Relaxed structures: P63/mmc V2AlC(0001) on R-3c GaF3(0001)

6 cells of V2AlC(0001) on 2 of GaF3(0001), with [1-100] along [11-20]; the film is strained by −3.2% and −3.2% in the plane and +1.7% along its normal. The learned potential PET-MAD placed the film on the substrate, for up to three pairs of terminations. DFT then relaxed up to 6 Å on each side of the interface, with the rest of the substrate held and the rest of the film rigid, and the same atoms of each slab alone.

The interface (12 Al, 12 C, 54 F, 18 Ga and 24 V atoms), relaxed in r2SCAN+rVV10:
120
Lattice="-2.4146 4.1822 0 -7.2437 -4.1822 0 0 0 46.08" pbc="T T F"
F -2.35 1.768 6.79
F -6.231 1.09 6.998
F -6.627 -2.893 7.382
Ga -5.06 -2.871 8.181
Ga -2.309 1.433 8.453
F -3.035 -0.051 9.232
F -7.895 -0.137 9.342
F -3.34 2.666 9.348
F -5.657 -1.535 9.43
F -5.805 1.536 9.45
F -0.857 1.457 9.53
Ga -7.169 -1.378 10.529
Ga -4.891 2.735 10.478
F -6.571 -2.794 11.619
F -8.748 -1.25 11.594
F -3.959 -1.239 11.609
F -1.539 -0.184 11.556
F -6.358 -0.098 11.617
F -4.158 1.381 11.584
Ga -4.825 0.012 12.712
Ga -2.424 4.17 12.689
F -5.487 -1.394 13.792
F -8.122 0.128 13.792
F -3.293 0.128 13.792
F -5.708 1.266 13.792
F -0.879 1.266 13.792
F -3.072 2.788 13.792
Ga -4.829 -2.788 14.891
Ga -2.415 1.394 14.891
F -6.365 -2.66 15.99
F -3.95 -1.522 15.99
F -6.586 0 15.99
F -1.757 0 15.99
F -3.951 1.522 15.99
F -1.536 2.66 15.99
Ga -7.244 -1.394 17.089
Ga -2.415 -1.394 17.089
F -7.901 -2.788 18.187
F -5.708 -1.266 18.187
F -8.122 -0.128 18.187
F -3.293 -0.128 18.187
F -5.487 1.394 18.187
F -3.293 2.916 18.187
Ga -4.829 0 19.286
Ga 0 0 19.286
F -6.365 -2.916 20.385
F -4.172 -1.394 20.385
F -6.365 0.128 20.385
F -1.536 0.128 20.385
F -3.951 1.266 20.385
F -1.757 2.788 20.385
Ga -4.833 -2.786 21.473
Ga -2.41 1.397 21.479
F -3.084 -0.004 22.546
F -8.13 -2.619 22.58
F -5.702 -1.52 22.573
F -7.88 0.016 22.597
F -5.714 1.51 22.568
F -3.303 2.658 22.558
Ga -2.432 -1.4 23.637
Ga -7.219 -1.37 23.687
F -1.581 -0.097 24.699
F -6.602 -2.788 24.755
F -3.924 -1.262 24.78
F -8.768 -1.24 24.785
F -6.3 -0.159 24.824
F -4.143 1.435 24.764
Ga -0.078 -0.005 25.848
Ga -4.737 0.042 25.944
F -7.251 1.303 26.9
F -2.408 1.444 26.939
F -7.261 -1.412 27.012
V -0.752 1.137 28.13
V -3.224 -0.03 28.221
V -5.609 -1.487 28.28
V -8.099 -0.019 28.285
V -5.704 1.395 28.261
V -3.261 2.761 28.261
C -1.627 2.709 29.329
C -6.462 -2.82 29.423
C -4.033 -1.435 29.429
C -1.651 -0.057 29.43
C -6.456 -0.047 29.371
C -4.046 1.339 29.362
V -7.28 -1.441 30.523
V -4.855 -0.035 30.515
V -2.432 1.357 30.534
V -4.843 2.728 30.531
V -2.436 4.131 30.535
V -7.264 1.335 30.559
Al -5.656 -1.447 32.723
Al -8.07 -0.053 32.723
Al -3.241 -0.053 32.723
Al -5.656 1.341 32.723
Al -0.826 1.341 32.723
Al -3.241 2.735 32.723
V -7.265 -1.446 34.892
V -4.85 -0.052 34.892
V -7.265 1.342 34.892
V -2.436 1.342 34.892
V -4.85 2.736 34.892
V -2.436 4.13 34.892
C -6.46 -2.84 36.058
C -4.046 -1.446 36.058
C -6.46 -0.052 36.058
C -1.631 -0.052 36.058
C -4.046 1.342 36.058
C -1.631 2.736 36.058
V -5.654 -1.446 37.207
V -8.068 -0.052 37.207
V -3.239 -0.053 37.207
V -5.654 1.342 37.207
V -0.825 1.342 37.207
V -3.239 2.736 37.207
Al -7.259 -1.445 39.418
Al -4.844 -0.051 39.418
Al -7.259 1.343 39.418
Al -2.43 1.343 39.418
Al -4.844 2.737 39.418
Al -2.43 4.131 39.418

The strained slab of P63/mmc V2AlC(0001) alone (12 Al, 12 C and 24 V atoms), relaxed in r2SCAN+rVV10:
48
Lattice="-2.4146 4.1822 0 -7.2437 -4.1822 0 0 0 25.6" pbc="T T F"
V -8.034 -2.803 7.219
V -5.62 -1.408 7.219
V -8.034 -0.015 7.219
V -3.205 -0.015 7.218
V -5.619 1.379 7.218
V -3.205 2.773 7.218
C -6.429 -2.794 8.316
C -8.844 -1.4 8.317
C -4.015 -1.4 8.316
C -6.429 -0.006 8.316
C -1.6 -0.006 8.316
C -4.015 1.388 8.316
V -7.238 -1.394 9.497
V -9.653 0 9.497
V -4.823 0 9.497
V -7.238 1.394 9.497
V -2.409 1.394 9.497
V -4.823 2.788 9.497
Al -8.039 -2.795 11.681
Al -5.624 -1.401 11.681
Al -8.039 -0.007 11.681
Al -3.21 -0.007 11.681
Al -5.624 1.387 11.681
Al -3.21 2.781 11.681
V -7.234 -1.4 13.851
V -9.648 -0.006 13.851
V -4.819 -0.006 13.851
V -7.234 1.388 13.851
V -2.404 1.388 13.851
V -4.819 2.782 13.851
C -6.429 -2.794 15.017
C -8.844 -1.4 15.017
C -4.015 -1.4 15.017
C -6.429 -0.006 15.017
C -1.6 -0.006 15.017
C -4.015 1.388 15.017
V -8.037 -2.795 16.166
V -5.622 -1.401 16.166
V -8.037 -0.007 16.166
V -3.208 -0.007 16.166
V -5.622 1.388 16.166
V -3.208 2.781 16.166
Al -7.228 -1.399 18.377
Al -9.642 -0.005 18.377
Al -4.813 -0.005 18.377
Al -7.228 1.389 18.377
Al -2.398 1.389 18.377
Al -4.813 2.783 18.377

The interface (12 Al, 12 C, 54 F, 18 Ga and 24 V atoms), relaxed in r2SCAN+rVV10:
120
Lattice="-2.4146 4.1822 0 -7.2437 -4.1822 0 0 0 48" pbc="T T F"
F -2.761 1.756 7.254
Ga -2.942 1.624 8.956
F -4.866 1.696 9.415
F -6.285 -0.956 9.497
F -3.13 -0.043 9.703
F -1.159 1.669 9.695
F -3.103 3.182 9.96
Ga -7.276 -1.469 10.814
Ga -2.387 -1.306 10.852
F -6.594 -2.882 11.815
F -3.976 -1.255 11.846
F -4.171 1.428 11.921
F -8.738 -1.246 11.959
F -6.412 -0.147 11.955
F -1.612 -0.072 12.058
Ga -4.849 0.008 12.984
Ga -0.009 0.009 13.046
F -5.455 -1.404 14.093
F -8.13 0.139 14.117
F -3.324 0.142 14.108
F -5.721 1.26 14.106
F -0.863 1.294 14.129
F -3.064 2.785 14.115
Ga -4.829 -2.788 15.214
Ga -2.415 1.394 15.214
F -6.365 -2.66 16.313
F -3.95 -1.522 16.313
F -6.586 0 16.313
F -1.757 0 16.313
F -3.951 1.522 16.313
F -1.536 2.66 16.313
Ga -7.244 -1.394 17.412
Ga -2.415 -1.394 17.412
F -7.901 -2.788 18.511
F -5.708 -1.266 18.511
F -8.122 -0.128 18.511
F -3.293 -0.128 18.511
F -5.487 1.394 18.511
F -3.293 2.916 18.511
Ga -4.829 0 19.61
Ga 0 0 19.61
F -6.365 -2.916 20.709
F -4.172 -1.394 20.709
F -6.365 0.128 20.709
F -1.536 0.128 20.709
F -3.951 1.266 20.709
F -1.757 2.788 20.709
Ga -4.829 -2.788 21.808
Ga -2.415 1.394 21.808
F -8.091 -2.649 22.856
F -5.691 -1.47 22.859
F -7.891 0.003 22.888
F -3.063 -0.018 22.891
F -5.749 1.526 22.942
F -3.329 2.588 22.937
Ga -7.204 -1.399 23.942
Ga -2.461 -1.384 24.05
F -6.42 -2.786 24.974
F -8.756 -1.279 24.996
F -1.475 -0.07 24.968
F -4.049 -1.232 25.099
F -6.477 -0.178 25.215
F -4.352 1.373 25.178
Ga -9.516 0.048 26.067
Ga -4.973 -0.057 26.308
F -7.981 -2.738 26.943
F -3.217 2.858 26.952
F -3.287 -0.064 27.167
F -8.265 0.044 27.497
F -5.537 -1.349 27.591
F -5.625 1.196 27.584
Ga -2.373 1.464 27.879
V -5.599 -1.464 29.591
V -8.122 -0.098 29.59
V -5.536 1.366 29.604
V -3.188 0.002 29.764
V -0.83 1.368 29.812
V -3.232 2.803 29.829
C -4.019 -1.455 30.745
C -6.433 -0.04 30.652
C -6.397 -2.826 30.762
C -1.625 -0.002 30.941
C -4.027 1.37 30.878
C -1.608 2.777 30.896
V -4.858 -0.058 31.945
V -7.219 1.339 31.908
V -7.192 -1.401 31.955
V -9.622 0.01 32.03
V -4.873 2.751 32.021
V -2.429 1.391 32.06
Al -5.627 -1.425 34.172
Al -8.042 -0.031 34.172
Al -3.213 -0.031 34.172
Al -5.627 1.363 34.172
Al -0.798 1.363 34.172
Al -3.213 2.757 34.172
V -7.237 -1.424 36.342
V -4.822 -0.03 36.342
V -7.237 1.364 36.342
V -2.408 1.364 36.342
V -4.822 2.758 36.342
V -2.408 4.152 36.342
C -6.432 -2.818 37.508
C -4.018 -1.424 37.508
C -6.432 -0.03 37.508
C -1.603 -0.03 37.508
C -4.018 1.364 37.508
C -1.603 2.758 37.508
V -5.626 -1.424 38.657
V -8.04 -0.03 38.657
V -3.211 -0.03 38.657
V -5.626 1.364 38.657
V -0.796 1.364 38.657
V -3.211 2.758 38.657
Al -7.231 -1.423 40.868
Al -4.816 -0.029 40.868
Al -7.231 1.365 40.868
Al -2.402 1.365 40.868
Al -4.816 2.759 40.868
Al -2.402 4.153 40.868
